Relaxed point defects in ScPt (P63/mmc)

Each is one defect in a periodic cell, named by the atoms that it adds and removes. Nearby atoms may have rearranged, and its site needn't be the most stable one. Unless it was free, the lattice is the bulk crystal's, which may come from another functional.

One Sc vacancy (Pt24Sc23), relaxed in r2SCAN:
47
Lattice="8.1722 0 -5.5316 -4.0861 7.0773 -5.5316 4.0861 7.0773 5.5316" pbc="T T T"
Pt 4.081 7.061 -11.022
Pt 4.091 7.061 -8.338
Sc 2.065 8.271 -6.965
Sc 6.106 8.268 -6.965
Sc 4.155 4.758 -6.914
Pt 2.046 3.553 -5.544
Pt 6.118 3.551 -5.491
Pt 0.008 7.088 -5.537
Pt 4.078 7.113 -5.534
Pt 8.159 7.079 -5.537
Pt 2.078 10.605 -5.534
Pt 6.103 10.591 -5.534
Sc 4.054 2.359 -4.155
Sc -2.027 5.871 -4.155
Sc 2.039 5.9 -4.149
Sc 6.114 5.925 -4.142
Sc 0.032 9.436 -4.142
Sc 4.086 9.436 -4.135
Sc 8.172 9.432 -4.149
Sc 6.113 12.948 -4.142
Pt 4.078 0.011 -2.76
Pt 2.008 3.528 -2.764
Pt 6.113 3.543 -2.807
Pt -0.006 7.065 -2.76
Pt 4.075 7.068 -2.754
Pt 8.186 7.079 -2.76
Pt 2.041 10.631 -2.754
Pt 6.143 10.611 -2.754
Sc 4.086 4.638 -1.383
Sc 8.174 4.693 -1.434
Sc 2.036 8.253 -1.383
Sc 6.136 8.253 -1.383
Sc -0.069 11.835 -1.383
Sc 4.086 11.804 -1.383
Sc 2.022 1.194 -1.332
Sc -0.002 4.693 -1.332
Sc 10.238 8.268 -1.332
Pt 2.059 3.543 0.041
Pt 4.098 7.068 -0.012
Pt 8.178 7.065 -0.005
Pt 2.029 10.611 -0.012
Sc 2.059 5.925 1.376
Sc 6.133 5.9 1.383
Sc 4.086 9.436 1.37
Pt 2.055 3.551 2.725
Pt 4.094 7.113 2.768
Pt 2.07 10.591 2.768

One Pt vacancy (Pt23Sc24), relaxed in r2SCAN:
47
Lattice="8.1722 0 -5.5316 -4.0861 7.0773 -5.5316 4.0861 7.0773 5.5316" pbc="T T T"
Pt 4.086 7.077 -8.267
Sc 4.107 4.709 -6.884
Sc 2.024 8.243 -6.884
Sc 6.127 8.28 -6.884
Pt 2.043 3.539 -5.532
Pt 6.17 3.478 -5.524
Pt -0.072 7.072 -5.524
Pt 4.086 7.077 -5.495
Pt 6.161 10.681 -5.524
Sc 4.099 2.35 -4.152
Sc -0.014 9.43 -4.152
Sc 8.173 9.452 -4.152
Sc 8.183 2.288 -4.098
Sc -2.109 5.924 -4.098
Sc 2.015 5.896 -4.138
Sc 6.145 5.874 -4.138
Sc 4.098 9.462 -4.138
Sc 6.185 13.019 -4.098
Pt 4.086 0 -2.766
Pt -2.043 3.539 -2.766
Pt 2.032 3.512 -2.772
Pt 6.147 3.516 -2.76
Pt -0.029 7.073 -2.76
Pt 4.086 7.077 -2.766
Pt 8.201 7.081 -2.772
Pt 2.025 10.639 -2.772
Pt 6.14 10.643 -2.76
Sc 1.987 1.135 -1.433
Sc -0.001 4.702 -1.38
Sc 4.074 4.692 -1.393
Sc 8.187 4.725 -1.38
Sc 10.282 8.231 -1.433
Sc 2.027 8.28 -1.393
Sc 6.158 8.259 -1.393
Sc 4.073 11.805 -1.38
Sc -0.01 11.866 -1.433
Pt 2.011 3.474 -0.007
Pt 6.129 3.539 0
Pt 0 7.077 0
Pt 4.086 7.077 -0.036
Pt 8.245 7.082 -0.007
Pt 2.003 10.676 -0.007
Sc 2.045 5.875 1.353
Sc 6.148 5.911 1.353
Sc 4.065 9.446 1.353
Pt 4.086 7.077 2.735
Pt 2.043 3.539 2.766
